Relaxed structures from a DFT study of these cases:
- tetrakis(dimethylamido)hafnium adsorbed on a full inhibitor layer of ethanol (bound by EtOH + OH* → C2H5O* + H2O; 4.5 per nm²) on hydroxylated monoclinic ZrO2(-111), with 4.5 bridging OH per nm²
- the reaction [C2H5O]* + Hf(NMe2)4 → NMe2* + [C2H5O]Hf(NMe2)3 (Hf(NMe2)4 = tetrakis(dimethylamido)hafnium) at a full inhibitor layer of ethanol (bound by EtOH + OH* → C2H5O* + H2O; 4.5 per nm²) on hydroxylated monoclinic ZrO2(-111), with 4.5 bridging OH per nm²
- tetrakis(dimethylamido)hafnium adsorbed on a full inhibitor layer of ethanol (bound by EtOH + OH* → C2H5O* + H2O; 4.5 per nm²), less one molecule per cell, on hydroxylated monoclinic ZrO2(-111), with 4.5 bridging OH per nm²
- the reaction O-H* + Hf(NMe2)4 → O-Hf(NMe2)3* + HNMe2 (Hf(NMe2)4 = tetrakis(dimethylamido)hafnium) at a full inhibitor layer of ethanol (bound by EtOH + OH* → C2H5O* + H2O; 4.5 per nm²), less one molecule per cell, on hydroxylated monoclinic ZrO2(-111), with 4.5 bridging OH per nm²
- the reaction [C2H5O]* + Hf(NMe2)4 → NMe2* + [C2H5O]Hf(NMe2)3 (Hf(NMe2)4 = tetrakis(dimethylamido)hafnium) at a full inhibitor layer of ethanol (bound by EtOH + OH* → C2H5O* + H2O; 4.5 per nm²), less one molecule per cell, on hydroxylated monoclinic ZrO2(-111), with 4.5 bridging OH per nm²

They can include metastable forms and reference structures, such as a clean host or a free molecule. Learned potentials proposed many of the starting structures, and made any amorphous part.

A slab (C12H37NO77Zr36), relaxed in r2SCAN+rVV10 with the first 45 atoms held:
163
Lattice="11.9703 0 0 -4.9808 11.1149 0 0 0 32.5" pbc="T T F"
H 0.136 2.003 6.001
H 6.455 5.707 6.001
H 0.808 9.414 6
H 7.439 2.711 6.131
H 1.79 6.416 6.131
H -3.862 10.115 6.135
O -0.314 2.757 6.399
O 6.005 6.461 6.4
O 0.357 10.167 6.4
O 7.946 3.331 6.665
O 2.297 7.037 6.664
O -3.355 10.739 6.665
O 10.665 0.424 7.316
O 5.014 4.129 7.315
O -0.636 7.834 7.316
O 4.149 0.677 7.63
O 8.146 0.699 7.563
Zr 9.684 2.355 7.648
O -1.501 4.382 7.631
O 2.496 4.404 7.561
Zr 4.033 6.059 7.648
O -3.155 8.109 7.562
O 4.819 8.087 7.63
Zr -1.617 9.764 7.648
Zr 3.741 2.632 8.046
Zr -1.91 6.337 8.046
Zr 4.411 10.042 8.046
Zr 6.226 0.108 8.101
Zr 0.575 3.813 8.1
Zr 6.894 7.518 8.101
O 1.751 2.014 8.175
O 8.07 5.719 8.178
O 2.42 9.424 8.178
Zr 0.501 0.4 8.405
Zr 6.821 4.106 8.405
Zr 1.17 7.811 8.405
O 5.89 2.14 8.743
O 0.24 5.845 8.743
O 6.559 9.55 8.743
O -0.659 2.231 9.026
O 5.661 5.936 9.027
O 0.01 9.641 9.027
O 8.57 3.07 9.241
O 2.919 6.775 9.241
O -2.731 10.48 9.241
O 3.812 3.033 9.979
O -1.862 6.739 10.004
O 4.474 10.441 9.983
O 6.683 0.185 10.298
O 1.024 3.906 10.316
O 7.361 7.596 10.325
O 0.24 0.307 10.542
O 6.569 4.032 10.543
O 0.922 7.735 10.542
Zr 5.562 2.027 10.852
Zr -0.16 5.769 10.903
Zr 6.25 9.436 10.855
O 4.247 0.471 11.026
O -1.422 4.163 11.014
O 4.913 7.881 10.989
Zr -0.265 2.33 11.13
Zr 6.065 6.048 11.132
Zr 0.404 9.745 11.135
Zr 2.986 7.281 11.241
Zr 8.612 3.546 11.271
Zr -2.684 10.954 11.269
O 9.758 1.728 11.45
O 4.097 5.448 11.449
O -1.533 9.157 11.444
Zr 2.777 3.856 11.542
Zr 8.427 0.16 11.58
Zr -2.81 7.564 11.68
O 1.797 1.875 11.856
O 8.113 5.587 11.911
O 2.453 9.292 11.888
O 7.289 1.982 12.066
O 1.65 5.712 12.096
O -3.977 9.388 12.095
O 4.526 2.9 12.447
O 5.163 10.264 12.444
O -1.099 6.611 12.519
O -0.157 2.91 13.126
O 6.108 6.608 13.142
O 0.497 10.27 13.164
O 8.939 3.623 13.428
O 3.303 7.387 13.414
O -2.322 11.104 13.436
O 8.13 0.086 13.718
O 2.487 3.767 13.657
O -3.185 7.496 13.824
O 0.191 0.234 14.032
Zr 1.541 1.769 14.027
Zr 7.874 5.494 14.034
Zr 2.209 9.203 14.048
O 6.491 3.99 14.182
Zr 2.021 5.779 14.171
Zr 7.724 2.121 14.362
Zr 4.543 3.346 14.387
Zr -3.564 9.551 14.385
Zr 5.238 10.749 14.376
O 0.983 7.613 14.506
Zr -1.234 3.573 14.647
Zr 5.07 7.341 14.649
O 5.747 1.593 14.695
O 6.42 8.97 14.746
Zr -0.569 11.039 14.664
O 0.191 5.172 14.765
Zr -1.092 7.044 14.78
O 9.827 1.635 14.915
O -1.477 9.145 14.897
O 3.309 1.775 15.148
O -2.351 5.34 15.091
O 3.926 5.442 15.062
O 3.957 9.14 15.158
O 0.441 2.602 15.663
O 6.704 6.363 15.682
O 1.155 10.179 15.712
O -3.447 10.436 16.2
O 7.863 2.789 16.26
H 7.522 0.335 16.59
H 7.894 7.743 16.663
H 6.604 4.335 16.781
N -1.023 6.926 16.882
C 7.227 6.902 16.891
H 0.197 8.629 16.904
C 1.844 10.647 16.87
C 0.854 2.836 17.003
H -1.57 10.225 17.016
H 1.885 2.485 17.113
H 5.995 2.713 17.117
C 6.907 3.337 17.126
H 0.852 3.919 17.185
H -2.059 5.152 17.302
H 5.54 8.189 17.331
H 2.445 9.824 17.272
C -2.587 10.568 17.288
H 7.829 6.137 17.389
H 5.215 0.822 17.524
H 2.471 0.513 17.57
C -0.105 7.814 17.557
H -0.052 1.049 17.77
C -1.393 5.868 17.785
C 6.095 7.36 17.788
C 5.875 0.051 17.931
H -1.096 2.475 17.869
H 0.813 7.283 17.875
C -0.066 2.122 17.972
H 5.408 6.534 17.986
H -0.51 5.324 18.167
H -2.966 8.685 18.271
H 0.281 10.368 18.346
C 7.44 3.42 18.545
H -0.549 8.239 18.474
C -3.033 9.752 18.489
H 8.311 4.077 18.589
H 6.443 0.506 18.745
H -1.911 6.261 18.679
H 6.478 7.727 18.742
H -4.065 9.999 18.748
H 7.747 2.434 18.899
H 0.253 2.293 19.002
H 6.678 3.812 19.224
H -2.399 9.967 19.353

A slab (C18H56HfN4O78Zr36), relaxed in r2SCAN+rVV10 with the first 45 atoms held:
193
Lattice="11.9703 0 0 -4.9808 11.1149 0 0 0 30" pbc="T T F"
H 0.136 2.003 6.001
H 6.455 5.707 6.001
H 0.808 9.414 6
H 7.439 2.711 6.131
H 1.79 6.416 6.131
H -3.862 10.115 6.135
O -0.314 2.757 6.399
O 6.005 6.461 6.4
O 0.357 10.167 6.4
O 7.946 3.331 6.665
O 2.297 7.037 6.664
O -3.355 10.739 6.665
O 10.665 0.424 7.316
O 5.014 4.129 7.315
O -0.636 7.834 7.316
O 4.149 0.677 7.63
O 8.146 0.699 7.563
Zr 9.684 2.355 7.648
O -1.501 4.382 7.631
O 2.496 4.404 7.561
Zr 4.033 6.059 7.648
O -3.155 8.109 7.562
O 4.819 8.087 7.63
Zr -1.617 9.764 7.648
Zr 3.741 2.632 8.046
Zr -1.91 6.337 8.046
Zr 4.411 10.042 8.046
Zr 6.226 0.108 8.101
Zr 0.575 3.813 8.1
Zr 6.894 7.518 8.101
O 1.751 2.014 8.175
O 8.07 5.719 8.178
O 2.42 9.424 8.178
Zr 0.501 0.4 8.405
Zr 6.821 4.106 8.405
Zr 1.17 7.811 8.405
O 5.89 2.14 8.743
O 0.24 5.845 8.743
O 6.559 9.55 8.743
O -0.659 2.231 9.026
O 5.661 5.936 9.027
O 0.01 9.641 9.027
O 8.57 3.07 9.241
O 2.919 6.775 9.241
O -2.731 10.48 9.241
O 3.796 3.029 9.979
O -1.847 6.72 9.98
O 4.471 10.425 9.996
O 6.677 0.187 10.322
O 1.029 3.885 10.302
O 7.349 7.607 10.307
O 0.25 0.311 10.543
O 6.556 4.018 10.536
O 0.913 7.738 10.545
Zr -0.086 5.734 10.849
Zr 6.205 9.443 10.845
Zr 5.557 2.039 10.853
O 4.244 0.463 11.027
O -1.399 4.167 11.031
O 4.911 7.88 11.021
Zr -0.274 2.33 11.14
Zr 6.051 6.03 11.15
Zr 0.397 9.746 11.19
Zr 8.616 3.552 11.269
Zr 2.96 7.264 11.271
Zr -2.662 10.974 11.261
O 9.753 1.728 11.421
O -1.569 9.142 11.443
O 4.109 5.444 11.456
Zr 8.424 0.169 11.599
Zr 2.771 3.875 11.578
Zr -2.872 7.536 11.555
O 1.781 1.871 11.891
O 8.109 5.564 11.871
O 2.474 9.29 11.888
O 7.307 1.989 12.075
O 1.648 5.706 12.054
O -4.001 9.4 12.107
O 4.49 2.878 12.423
O -1.115 6.61 12.435
O 5.254 10.344 12.475
O 6.171 6.642 13.141
O -0.21 2.811 13.177
O 0.454 10.216 13.208
O 9 3.646 13.425
O 3.307 7.369 13.454
O -2.339 11.068 13.47
O 8.123 0.08 13.7
O 2.458 3.802 13.688
O -3.197 7.423 13.653
Zr 1.539 1.789 14.047
O 6.511 3.923 13.994
Zr 2.191 9.204 14.046
Zr 7.864 5.436 14.07
O 0.869 7.647 14.235
Zr -3.569 9.438 14.181
Zr 7.733 2.119 14.347
O 0.308 0.17 14.448
Zr 4.558 3.352 14.363
Zr 2.079 5.819 14.364
Zr -1.101 7.019 14.386
Zr 5.254 10.72 14.431
O 5.77 1.564 14.741
Zr -1.239 3.592 14.705
O 0.114 5.219 14.683
Zr 5.087 7.295 14.659
O 6.501 8.92 14.771
Zr -0.595 11.078 14.826
O 9.795 1.591 14.93
O 4.189 5.344 14.868
O -1.653 9.001 14.931
O 3.293 1.81 15.085
O -2.316 5.45 15.132
O 4.019 9.16 15.122
O 0.439 2.682 15.726
O 6.721 6.271 15.683
O 1.228 10.12 15.726
O 7.976 3.219 16.062
H 7.757 0.235 16.345
O 2.258 6.416 16.269
H 1.698 4.089 16.588
C 1.894 10.83 16.763
O -1.278 10.873 16.819
H 0.333 0.189 16.931
C 1.103 3.214 16.883
H 6.157 4.714 16.916
H -3.051 7.562 16.891
H -3.802 9.17 16.948
H 9.743 2.667 16.96
C 6.468 5.761 16.99
H 0.965 7.825 17.042
H -1.307 9.889 16.992
H 6.209 0.491 17.149
H 0.41 6.151 17.114
H 4.967 2.025 17.161
C 8.848 3.287 17.156
H 4.424 6.472 17.164
C 1.297 6.793 17.221
H 1.795 2.461 17.271
H 9.175 4.328 17.285
H 4.024 3.511 17.442
H 2.987 9.137 17.512
H -0.606 4.348 17.59
H 7.402 5.787 17.56
C -3.318 8.399 17.564
C 5.395 6.593 17.664
H 5.679 7.651 17.689
C 11.787 0.082 17.891
H 11.015 0.868 17.911
C 4.507 2.637 17.936
C 2.348 9.936 17.892
H 6.269 10.229 17.885
C 0.121 3.619 17.96
H 7.86 8.018 18.233
H 7.852 1.782 18.348
H -1.202 7.052 18.333
N -2.188 8.924 18.282
H -0.412 2.755 18.355
H 1.49 9.497 18.405
C 8.235 2.798 18.455
H 5.315 3.06 18.555
C 1.863 6.64 18.622
H 2.918 10.52 18.62
N 3.574 1.884 18.72
H 2.279 5.638 18.741
H 5.238 6.268 18.695
H 7.411 3.443 18.759
H 0.65 4.09 18.787
H 2.667 7.355 18.8
Hf -2.208 11.055 18.789
N 0.735 0.196 19
C -1.541 7.859 19.006
H 8.987 2.805 19.248
H 2.654 3.654 19.434
H 1.093 6.79 19.38
H -0.67 8.236 19.545
H -2.207 7.377 19.746
C 3.092 2.714 19.806
C 0.022 0.274 20.255
H 11.323 1.15 20.286
H 2.321 2.205 20.393
H 6.381 10.501 20.429
H 3.901 2.997 20.501
H 5.182 0.904 20.598
N -1.442 10.728 20.649
H -2.956 9.318 21.037
H 0.714 0.358 21.095
C 4.717 0.178 21.266
C -2.083 9.765 21.522
H 0.481 10.516 21.5
H -1.406 8.944 21.802
H 4.476 0.684 22.213
H -2.423 10.238 22.456

A slab (C18H56HfN4O78Zr36), relaxed in r2SCAN+rVV10 with the first 45 atoms held:
193
Lattice="11.9703 0 0 -4.9808 11.1149 0 0 0 30" pbc="T T F"
H 0.136 2.003 6.001
H 6.455 5.707 6.001
H 0.808 9.414 6
H 7.439 2.711 6.131
H 1.79 6.416 6.131
H -3.862 10.115 6.135
O -0.314 2.757 6.399
O 6.005 6.461 6.4
O 0.357 10.167 6.4
O 7.946 3.331 6.665
O 2.297 7.037 6.664
O -3.355 10.739 6.665
O 10.665 0.424 7.316
O 5.014 4.129 7.315
O -0.636 7.834 7.316
O 4.149 0.677 7.63
O 8.146 0.699 7.563
Zr 9.684 2.355 7.648
O -1.501 4.382 7.631
O 2.496 4.404 7.561
Zr 4.033 6.059 7.648
O -3.155 8.109 7.562
O 4.819 8.087 7.63
Zr -1.617 9.764 7.648
Zr 3.741 2.632 8.046
Zr -1.91 6.337 8.046
Zr 4.411 10.042 8.046
Zr 6.226 0.108 8.101
Zr 0.575 3.813 8.1
Zr 6.894 7.518 8.101
O 1.751 2.014 8.175
O 8.07 5.719 8.178
O 2.42 9.424 8.178
Zr 0.501 0.4 8.405
Zr 6.821 4.106 8.405
Zr 1.17 7.811 8.405
O 5.89 2.14 8.743
O 0.24 5.845 8.743
O 6.559 9.55 8.743
O -0.659 2.231 9.026
O 5.661 5.936 9.027
O 0.01 9.641 9.027
O 8.57 3.07 9.241
O 2.919 6.775 9.241
O -2.731 10.48 9.241
O 3.796 3.026 9.982
O -1.845 6.715 9.98
O 4.468 10.433 9.991
O 6.673 0.183 10.323
O 1.03 3.885 10.302
O 7.348 7.602 10.304
O 0.251 0.311 10.544
O 6.558 4.021 10.535
O 0.913 7.736 10.546
Zr 6.202 9.444 10.844
Zr 5.56 2.04 10.856
Zr -0.085 5.73 10.853
O 4.248 0.465 11.047
O -1.403 4.167 11.032
O 4.907 7.879 11.017
Zr -0.27 2.329 11.136
Zr 6.051 6.032 11.141
Zr 0.399 9.746 11.193
Zr 8.616 3.543 11.271
Zr 2.957 7.261 11.272
Zr -2.662 10.968 11.262
O 9.759 1.728 11.433
O 4.107 5.448 11.447
O -1.568 9.139 11.43
Zr -2.868 7.541 11.548
Zr 8.42 0.171 11.599
Zr 2.778 3.881 11.582
O 1.797 1.87 11.882
O 8.111 5.558 11.873
O 2.47 9.289 11.893
O 7.306 1.993 12.066
O 1.647 5.701 12.057
O -3.998 9.394 12.092
O 4.522 2.914 12.435
O -1.106 6.617 12.443
O 5.219 10.318 12.459
O 6.165 6.633 13.134
O -0.19 2.847 13.155
O 0.433 10.171 13.221
O 8.988 3.642 13.456
O 3.29 7.353 13.463
O -2.316 11.048 13.484
O -3.189 7.437 13.638
O 8.12 0.084 13.708
O 2.474 3.798 13.694
Zr 1.547 1.781 14.02
Zr 2.186 9.193 14.048
O 6.544 3.921 14.119
Zr 7.872 5.459 14.054
O 0.271 0.186 14.247
Zr -3.581 9.445 14.181
O 0.874 7.63 14.311
Zr 7.741 2.109 14.402
Zr 4.57 3.344 14.384
Zr 2.077 5.801 14.391
Zr -1.104 7.013 14.401
Zr 5.248 10.727 14.41
O 5.756 1.539 14.707
Zr -1.227 3.587 14.684
O 0.102 5.206 14.675
Zr 5.085 7.299 14.655
O 6.497 8.948 14.766
O 9.826 1.595 14.921
O 4.199 5.352 14.89
Zr -0.58 11.075 14.85
O -1.701 8.969 15.023
O 3.291 1.795 15.094
O 4.014 9.146 15.115
O -2.329 5.448 15.152
O 6.77 6.348 15.643
O 0.444 2.633 15.695
O 1.228 10.11 15.717
O 7.939 2.963 16.226
O 2.184 6.233 16.337
H 7.778 0.169 16.37
H -3.421 10.774 16.445
H 1.674 3.917 16.76
C 1.893 10.797 16.774
H 11.855 0.001 16.913
C 1.109 2.988 16.913
H -1.17 9.888 16.947
O -1.191 10.854 16.882
C 6.657 6.164 17.048
H 3.85 2.843 17.083
H 0.323 5.921 17.149
H 6.219 0.474 17.155
H 1.817 2.192 17.155
H 9.578 2.195 17.207
H 4.526 6.593 17.167
H 0.89 7.599 17.161
H 7.549 9.502 17.22
C -4.171 10.583 17.221
H 5.617 2.983 17.291
H 6.521 5.1 17.256
C 1.214 6.556 17.295
C 8.584 2.613 17.428
H 5.598 8.035 17.351
H 7.591 6.486 17.522
H 2.92 9.06 17.521
C 5.479 6.967 17.573
C 4.643 2.969 17.822
H -0.6 3.928 17.846
H 8.023 1.809 17.924
H 9.179 4.64 17.896
C 2.282 9.863 17.894
C 0.131 3.14 18.05
H -0.394 2.201 18.229
H 4.518 3.971 18.273
H 1.384 9.439 18.345
C 8.706 3.784 18.385
H -2.392 8.583 18.492
N -3.682 11.043 18.483
H 7.727 4.097 18.749
C 1.767 6.341 18.693
H 5.392 6.877 18.657
H -0.887 7.67 18.71
H 2.823 10.413 18.669
N 4.572 1.924 18.812
H 2.188 5.336 18.771
H 2.56 7.059 18.91
H 0.66 3.407 18.968
H 11.263 0.166 19.128
Hf 3.301 0.281 19.058
H 9.311 3.497 19.248
C -1.589 8.36 19.205
H 6.589 2.061 19.473
H 0.988 6.448 19.451
C -4.731 10.846 19.469
N -0.945 9.576 19.655
H 7.041 9.775 19.651
C 5.558 2.154 19.849
H -2.046 7.802 20.04
H 5.466 3.164 20.284
H 0.856 8.682 20.339
H 0.514 0.196 20.415
H 2.925 2.94 20.566
H 5.435 1.44 20.667
C 0.028 9.315 20.69
N 2.823 0.885 20.981
H 0.46 10.249 21.057
C 2.637 2.266 21.375
H 1.587 2.477 21.639
H -0.425 8.799 21.552
H -2.417 10.081 21.792
C 2.488 0.014 22.087
H 3.24 2.524 22.261
H 1.46 0.185 22.45
H 3.153 0.178 22.95

A slab (C10H32O78Zr36), relaxed in r2SCAN+rVV10 with the first 45 atoms held:
156
Lattice="11.9703 0 0 -4.9808 11.1149 0 0 0 27.5" pbc="T T F"
H 0.136 2.003 6.001
H 6.455 5.707 6.001
H 0.808 9.414 6
H 7.439 2.711 6.131
H 1.79 6.416 6.131
H -3.862 10.115 6.135
O -0.314 2.757 6.399
O 6.005 6.461 6.4
O 0.357 10.167 6.4
O 7.946 3.331 6.665
O 2.297 7.037 6.664
O -3.355 10.739 6.665
O 10.665 0.424 7.316
O 5.014 4.129 7.315
O -0.636 7.834 7.316
O 4.149 0.677 7.63
O 8.146 0.699 7.563
Zr 9.684 2.355 7.648
O -1.501 4.382 7.631
O 2.496 4.404 7.561
Zr 4.033 6.059 7.648
O -3.155 8.109 7.562
O 4.819 8.087 7.63
Zr -1.617 9.764 7.647
Zr 3.741 2.632 8.046
Zr -1.91 6.337 8.046
Zr 4.411 10.042 8.046
Zr 6.226 0.108 8.101
Zr 0.575 3.813 8.1
Zr 6.894 7.518 8.101
O 1.751 2.014 8.175
O 8.07 5.719 8.178
O 2.42 9.424 8.178
Zr 0.501 0.4 8.405
Zr 6.821 4.106 8.405
Zr 1.17 7.811 8.405
O 5.89 2.14 8.743
O 0.24 5.845 8.743
O 6.559 9.55 8.743
O -0.659 2.231 9.026
O 5.661 5.936 9.027
O 0.01 9.641 9.027
O 8.57 3.07 9.241
O 2.919 6.775 9.241
O -2.731 10.48 9.241
O 3.794 3.019 9.979
O -1.852 6.705 9.979
O 4.468 10.425 9.999
O 6.676 0.18 10.326
O 1.024 3.881 10.301
O 7.347 7.603 10.306
O 0.251 0.311 10.542
O 6.557 4.017 10.532
O 0.914 7.738 10.545
Zr 6.2 9.445 10.847
Zr 5.563 2.036 10.853
Zr -0.087 5.731 10.851
O 4.91 7.882 11.034
O 4.25 0.464 11.057
Zr -0.267 2.324 11.138
O -1.396 4.163 11.067
Zr 6.052 6.027 11.137
Zr 0.399 9.744 11.199
Zr 8.615 3.532 11.274
Zr 2.956 7.259 11.272
Zr -2.661 10.971 11.261
O 9.754 1.724 11.419
O 4.107 5.449 11.442
O -1.578 9.142 11.419
Zr -2.869 7.543 11.548
Zr 8.421 0.17 11.612
Zr 2.774 3.88 11.574
O 1.792 1.867 11.89
O 8.11 5.545 11.873
O 2.482 9.285 11.895
O 1.645 5.704 12.045
O 7.305 1.99 12.068
O -4.005 9.401 12.105
O 4.527 2.926 12.419
O -1.106 6.642 12.428
O 5.255 10.349 12.482
O 6.157 6.612 13.132
O -0.212 2.757 13.18
O 0.427 10.125 13.221
O 8.981 3.622 13.478
O 3.278 7.342 13.472
O -2.342 11.054 13.486
O -3.204 7.413 13.63
O 8.12 0.079 13.717
O 2.465 3.803 13.668
Zr 1.548 1.77 14.047
Zr 2.171 9.183 14.046
O 6.546 3.919 14.149
Zr 7.873 5.451 14.051
Zr -3.576 9.436 14.188
O 0.874 7.607 14.345
Zr 7.721 2.094 14.43
Zr 4.563 3.347 14.362
Zr 2.057 5.781 14.395
Zr -1.116 6.996 14.39
Zr 5.254 10.715 14.44
O 0.308 0.157 14.478
O 0.072 5.178 14.566
Zr 5.08 7.288 14.644
O 5.744 1.539 14.701
Zr -1.228 3.564 14.69
O 6.495 8.916 14.779
O 4.17 5.354 14.923
Zr -0.61 11.07 14.875
O 9.813 1.58 14.979
O -1.721 8.938 14.996
O 3.295 1.848 15.085
O 4.011 9.14 15.124
O -2.337 5.432 15.169
O 0.47 2.677 15.714
O 6.746 6.32 15.653
O 1.211 10.087 15.716
O 7.846 2.861 16.295
O 2.031 6.083 16.378
H 7.78 0.055 16.468
C 1.861 10.707 16.815
O -1.28 10.952 16.765
C 1.113 2.772 16.991
H 1.732 3.678 17.003
H 0.106 5.777 17.032
C 6.554 5.958 17.012
H 0.648 7.468 17.004
H 1.779 1.913 17.114
H 6.321 4.888 17.073
H -1.256 10.066 17.137
H 6.204 0.398 17.193
C 0.973 6.435 17.222
H 4.461 6.539 17.171
H 9.378 1.966 17.328
C 8.43 2.491 17.516
H 5.643 7.862 17.489
H 2.774 8.894 17.521
H 7.492 6.123 17.551
C 5.435 6.793 17.613
H 9.221 4.467 17.904
C 2.173 9.716 17.913
H 7.774 1.78 18.037
H -0.568 3.675 18.005
H -0.509 1.906 18.116
C 0.097 2.813 18.107
H 1.252 9.309 18.334
C 8.669 3.682 18.427
C 1.375 6.316 18.681
H 5.333 6.605 18.683
H 2.73 10.206 18.717
H 7.726 4.106 18.772
H 1.673 5.29 18.907
H 2.219 6.972 18.9
H 0.6 2.899 19.073
H 9.246 3.375 19.303
H 0.545 6.589 19.338

A slab (C18H56HfN4O78Zr36), relaxed in r2SCAN+rVV10 with the first 45 atoms held:
193
Lattice="11.9703 0 0 -4.9808 11.1149 0 0 0 30" pbc="T T F"
H 0.136 2.003 6.001
H 6.455 5.707 6.001
H 0.808 9.414 6
H 7.439 2.711 6.131
H 1.79 6.416 6.131
H -3.862 10.115 6.135
O -0.314 2.757 6.399
O 6.005 6.461 6.4
O 0.357 10.167 6.4
O 7.946 3.331 6.665
O 2.297 7.037 6.664
O -3.355 10.739 6.665
O 10.665 0.424 7.316
O 5.014 4.129 7.315
O -0.636 7.834 7.316
O 4.149 0.677 7.63
O 8.146 0.699 7.563
Zr 9.684 2.355 7.648
O -1.501 4.382 7.631
O 2.496 4.404 7.561
Zr 4.033 6.059 7.648
O -3.155 8.109 7.562
O 4.819 8.087 7.63
Zr -1.617 9.764 7.648
Zr 3.741 2.632 8.046
Zr -1.91 6.337 8.046
Zr 4.411 10.042 8.046
Zr 6.226 0.108 8.101
Zr 0.575 3.813 8.1
Zr 6.894 7.518 8.101
O 1.751 2.014 8.175
O 8.07 5.719 8.178
O 2.42 9.424 8.178
Zr 0.501 0.4 8.405
Zr 6.821 4.106 8.405
Zr 1.17 7.811 8.405
O 5.89 2.14 8.743
O 0.24 5.845 8.743
O 6.559 9.55 8.743
O -0.659 2.231 9.026
O 5.661 5.936 9.027
O 0.01 9.641 9.027
O 8.57 3.07 9.241
O 2.919 6.775 9.241
O -2.731 10.48 9.241
O 3.794 3.022 9.979
O -1.849 6.718 9.979
O 4.471 10.423 9.996
O 6.676 0.188 10.327
O 1.029 3.883 10.303
O 7.348 7.606 10.307
O 0.251 0.311 10.543
O 6.555 4.017 10.535
O 0.913 7.738 10.547
Zr -0.083 5.733 10.845
Zr 6.205 9.444 10.845
Zr 5.557 2.038 10.852
O 4.245 0.46 11.039
O -1.396 4.166 11.033
O 4.912 7.879 11.03
Zr -0.275 2.328 11.142
Zr 6.05 6.027 11.148
Zr 0.397 9.748 11.207
Zr 8.617 3.552 11.266
Zr 2.959 7.263 11.27
Zr -2.661 10.971 11.266
O 9.752 1.73 11.416
O -1.572 9.139 11.445
O 4.106 5.443 11.451
Zr 8.424 0.169 11.598
Zr 2.769 3.875 11.578
Zr -2.876 7.536 11.551
O 1.778 1.866 11.897
O 8.109 5.561 11.869
O 2.483 9.288 11.886
O 7.308 1.992 12.079
O 1.645 5.708 12.055
O -4.004 9.4 12.107
O 4.491 2.883 12.418
O -1.114 6.609 12.426
O 5.261 10.354 12.474
O 6.167 6.622 13.143
O -0.22 2.792 13.187
O 0.453 10.183 13.222
O 9.005 3.65 13.425
O 3.299 7.36 13.457
O -2.351 11.058 13.492
O -3.201 7.417 13.647
O 8.123 0.082 13.696
O 2.449 3.807 13.679
O 6.514 3.921 13.992
Zr 2.182 9.205 14.043
Zr 1.535 1.779 14.051
Zr 7.864 5.429 14.07
Zr -3.571 9.435 14.183
Zr 7.723 2.115 14.345
O 0.873 7.634 14.269
Zr 4.554 3.35 14.355
Zr 2.074 5.811 14.374
Zr -1.098 7.008 14.37
Zr 5.253 10.714 14.431
O 0.307 0.158 14.502
Zr 5.077 7.29 14.649
Zr -1.252 3.582 14.71
O 0.106 5.208 14.682
O 6.49 8.904 14.744
O 5.77 1.579 14.768
O 9.788 1.587 14.936
O 4.18 5.337 14.879
Zr -0.605 11.071 14.914
O -1.665 8.971 14.964
O 3.283 1.84 15.073
O -2.319 5.464 15.149
O 4.02 9.157 15.118
O 0.432 2.676 15.738
O 6.71 6.267 15.69
O 1.275 10.135 15.733
O 8.003 3.262 16.046
H 7.784 0.286 16.326
O 2.254 6.392 16.295
H 1.746 4.04 16.588
H 8.345 7.752 16.569
H -3.744 9.537 16.789
C 1.943 10.853 16.758
O -1.173 10.975 16.811
C 1.115 3.192 16.885
H 6.188 4.716 16.948
H 9.737 2.638 16.968
C 6.481 5.771 17.002
H 1.03 7.883 17.015
H 0.391 6.239 17.137
H -1.534 8.779 17.117
H 6.244 0.495 17.163
H 0.189 0.552 17.228
H 4.84 2.284 17.238
C 8.859 3.285 17.152
H 4.428 6.444 17.203
C 1.309 6.841 17.227
H 1.779 2.419 17.284
H 9.221 4.313 17.298
C -3.518 8.583 17.279
H 3.081 9.172 17.459
H -0.526 4.419 17.585
H 7.424 5.814 17.561
H 3.859 3.69 17.736
C 5.403 6.589 17.687
H 5.659 7.654 17.693
H -1.962 6.526 17.858
N -2.192 8.644 17.888
C 2.45 9.962 17.868
C 0.148 3.643 17.958
H 6.334 10.316 18.023
C 4.418 2.805 18.102
H 7.699 8.469 18.059
C 11.886 0.135 18.203
H 7.799 1.804 18.318
H -0.449 2.811 18.327
C 8.207 2.808 18.438
H 1.613 9.519 18.411
C 1.865 6.714 18.636
C -1.898 7.374 18.555
H 3.04 10.549 18.577
Hf -1.869 11.035 18.631
H 11.169 0.83 18.67
H 5.257 3.201 18.698
H 7.393 3.473 18.728
H 5.274 6.273 18.725
H 0.697 4.065 18.801
H 2.174 5.684 18.826
H 2.739 7.354 18.762
N 3.592 1.918 18.876
H -0.902 7.408 18.989
N -3.911 11.039 19.039
H 8.941 2.79 19.247
H 1.128 7 19.39
H -2.62 7.205 19.356
H 2.586 3.495 19.878
H 5.753 0.772 19.978
C 3.147 2.57 20.089
N -0.672 10.376 20.189
H 7.106 9.656 20.353
C -4.317 10.618 20.364
C 0.518 11.063 20.649
H 2.49 1.917 20.67
H 3.994 2.853 20.736
H 1.386 10.387 20.701
H -0.005 0.241 20.838
H -1.923 8.794 20.795
H -3.454 10.497 21.026
H -0.204 8.517 21.108
C -0.993 9.288 21.083
H 5.36 0.365 21.66
H -1.118 9.641 22.12
